Relaxed structures: P-3m1 CaI2(0001) on F-43m GaSb(111)A

4 cells of CaI2(0001) on 4 of GaSb(111)A, with [1-210] along [10-1]; the film is strained by −3.4% and −3.4% in the plane and +2.9% along its normal. The learned potential PET-MAD placed the film on the substrate, for up to three pairs of terminations. DFT then relaxed up to 6 Å on each side of the interface, with the rest of the substrate held and the rest of the film rigid, and the same atoms of each slab alone.

The interface (12 Ca, 28 Ga, 24 I and 28 Sb atoms), relaxed in r2SCAN+rVV10:
92
Lattice="8.6404 0 0 -4.3202 7.4828 0 0 0 57.6" pbc="T T F"
Ga 6.496 1.234 6.756
Sb -2.151 6.231 7.872
Sb -0.083 2.436 8.138
Sb 4.427 2.434 8.133
Sb 2.173 6.338 8.139
Ga 2.172 3.735 8.713
Ga -2.151 3.876 9.06
Ga -4.188 7.411 9.06
Ga -0.111 7.408 9.058
Sb 2.162 3.74 11.527
Sb -2.159 3.747 11.7
Sb -4.312 7.479 11.699
Sb -0.005 7.479 11.698
Ga 2.16 1.247 12.534
Ga 6.48 1.247 12.534
Ga 0 4.989 12.534
Ga 4.32 4.989 12.534
Sb 2.16 1.247 15.179
Sb 6.48 1.247 15.179
Sb 0 4.989 15.179
Sb 4.32 4.989 15.179
Ga 0 2.494 16.061
Ga 4.32 2.494 16.061
Ga -2.16 6.236 16.061
Ga 2.16 6.236 16.061
Sb 0 2.494 18.707
Sb 4.32 2.494 18.707
Sb -2.16 6.236 18.707
Sb 2.16 6.236 18.707
Ga 0 0 19.588
Ga 4.32 0 19.588
Ga -2.16 3.741 19.588
Ga 2.16 3.741 19.588
Sb 0 0 22.234
Sb 4.32 0 22.234
Sb -2.16 3.741 22.234
Sb 2.16 3.741 22.234
Ga 2.16 1.247 23.116
Ga 6.48 1.247 23.116
Ga 0 4.989 23.116
Ga 4.32 4.989 23.116
Sb 2.141 1.246 25.748
Sb 4.307 4.999 25.749
Sb 6.486 1.239 25.751
Sb -0.02 4.995 25.783
Ga 4.315 2.492 26.596
Ga -0.008 2.493 26.684
Ga -2.19 6.248 26.693
Ga 2.152 6.235 26.684
Sb 4.345 2.471 29.28
Sb 0.01 2.175 29.36
Ga 2.026 3.809 29.422
Ga -1.998 3.871 29.424
Sb -2.54 6.447 29.366
Sb 2.433 6.372 29.36
Ga -0.039 7.265 29.425
I 2.139 3.718 32.926
I 6.46 3.72 32.924
I -0.022 7.457 32.925
I 4.296 7.46 32.942
Ca -0.022 2.459 34.768
Ca 4.3 2.469 34.767
Ca -2.193 6.218 34.767
Ca 2.148 6.217 34.769
I 2.144 1.226 36.609
I 6.453 1.226 36.609
I -0.022 4.964 36.595
I 4.299 4.957 36.609
I 2.137 3.715 40.065
I 6.457 3.715 40.065
I -0.023 7.456 40.065
I 4.297 7.456 40.065
Ca -0.023 2.467 41.912
Ca 4.297 2.467 41.912
Ca -2.183 6.209 41.912
Ca 2.137 6.209 41.912
I 2.137 1.22 43.759
I 6.457 1.22 43.759
I -0.023 4.962 43.759
I 4.297 4.962 43.759
I 2.137 3.713 47.241
I 6.457 3.713 47.241
I -0.023 7.454 47.241
I 4.297 7.454 47.241
Ca -0.021 2.464 49.083
Ca 4.299 2.464 49.083
Ca -2.182 6.205 49.083
Ca 2.139 6.205 49.083
I 2.138 1.218 50.918
I 6.459 1.218 50.918
I -0.022 4.96 50.918
I 4.299 4.96 50.918

The strained slab of P-3m1 CaI2(0001) alone (12 Ca and 24 I atoms), relaxed in r2SCAN+rVV10:
36
Lattice="8.6404 0 0 -4.3202 7.4828 0 0 0 32" pbc="T T F"
I 2.132 3.708 6.996
I 6.454 3.711 6.998
I 4.293 7.446 6.997
I -0.026 7.452 6.995
Ca -0.027 2.461 8.832
Ca 4.294 2.462 8.834
Ca -2.186 6.205 8.838
Ca 2.134 6.203 8.836
I 2.136 1.218 10.675
I 6.453 1.217 10.677
I -0.026 4.958 10.676
I 4.296 4.957 10.676
I 2.134 3.71 14.151
I 6.454 3.71 14.151
I -0.027 7.452 14.151
I 4.294 7.452 14.151
Ca -0.027 2.463 15.999
Ca 4.293 2.463 15.999
Ca -2.187 6.204 15.999
Ca 2.133 6.204 15.999
I 2.134 1.216 17.846
I 6.454 1.216 17.846
I -0.027 4.958 17.846
I 4.294 4.958 17.846
I 2.133 3.708 21.327
I 6.454 3.708 21.327
I -0.027 7.45 21.327
I 4.293 7.45 21.327
Ca -0.025 2.46 23.169
Ca 4.295 2.46 23.169
Ca -2.185 6.201 23.169
Ca 2.135 6.201 23.169
I 2.135 1.214 25.005
I 6.455 1.214 25.005
I -0.025 4.955 25.005
I 4.295 4.955 25.005

The interface (12 Ca, 28 Ga, 24 I and 28 Sb atoms), relaxed in r2SCAN+rVV10:
92
Lattice="8.6404 0 0 -4.3202 7.4828 0 0 0 60.48" pbc="T T F"
Sb 4.328 2.41 7.668
Sb -2.087 6.268 7.673
Sb 2.109 6.266 7.678
Ga 2.681 4.026 8.896
Ga 5.975 4.029 8.896
Ga 4.331 6.895 8.898
Ga 0.008 7.478 8.87
Sb 0.008 0.006 11.49
Sb -2.148 3.733 11.491
Sb 2.162 3.735 11.492
Sb 0.007 7.478 11.518
Ga 2.177 1.242 12.385
Ga 6.477 1.24 12.385
Ga 0.006 4.994 12.385
Ga 4.328 4.988 12.4
Sb 2.16 1.247 15.042
Sb 6.48 1.247 15.042
Sb 0 4.989 15.042
Sb 4.32 4.989 15.042
Ga 0 2.494 15.924
Ga 4.32 2.494 15.924
Ga -2.16 6.236 15.924
Ga 2.16 6.236 15.924
Sb 0 2.494 18.57
Sb 4.32 2.494 18.57
Sb -2.16 6.236 18.57
Sb 2.16 6.236 18.57
Ga 0 0 19.452
Ga 4.32 0 19.452
Ga -2.16 3.741 19.452
Ga 2.16 3.741 19.452
Sb 0 0 22.097
Sb 4.32 0 22.097
Sb -2.16 3.741 22.097
Sb 2.16 3.741 22.097
Ga 2.16 1.247 22.979
Ga 6.48 1.247 22.979
Ga 0 4.989 22.979
Ga 4.32 4.989 22.979
Sb 2.16 1.247 25.625
Sb 6.48 1.247 25.625
Sb 0 4.989 25.625
Sb 4.32 4.989 25.625
Ga -0.003 2.496 26.081
Ga 4.318 2.526 26.635
Ga -2.189 6.223 26.634
Ga 2.188 6.221 26.633
Sb 0.002 2.501 28.572
Sb 4.314 2.615 29.398
Sb -2.263 6.193 29.397
Sb 2.246 6.196 29.399
Ga 4.307 0.015 29.563
Ga -0.017 0.403 30.184
Ga -1.807 3.549 30.178
Ga 1.813 3.572 30.178
Sb 0.006 2.511 32.032
I 4.471 0.041 34.897
I -2.061 3.819 34.946
I 2.343 3.8 34.916
I -4.164 7.47 34.936
Ca 0.147 2.535 36.702
Ca 4.464 2.534 36.776
Ca -2.004 6.283 36.791
Ca 2.31 6.273 36.77
I 2.291 1.305 38.595
I 6.645 1.295 38.585
I 0.157 5.008 38.592
I 4.468 5.029 38.621
I 0.157 0.042 42.058
I 4.477 0.042 42.058
I -2.003 3.783 42.058
I 2.317 3.783 42.058
Ca 0.157 2.536 43.906
Ca 4.477 2.536 43.906
Ca -2.003 6.277 43.906
Ca 2.317 6.277 43.906
I 2.317 1.289 45.753
I 6.637 1.289 45.753
I 0.157 5.03 45.753
I 4.477 5.03 45.753
I 0.157 0.04 49.234
I 4.477 0.04 49.234
I -2.003 3.781 49.234
I 2.317 3.781 49.234
Ca 0.159 2.532 51.076
Ca 4.479 2.532 51.076
Ca -2.001 6.274 51.076
Ca 2.319 6.274 51.076
I 2.318 1.286 52.912
I 6.639 1.286 52.912
I 0.158 5.028 52.912
I 4.479 5.028 52.912
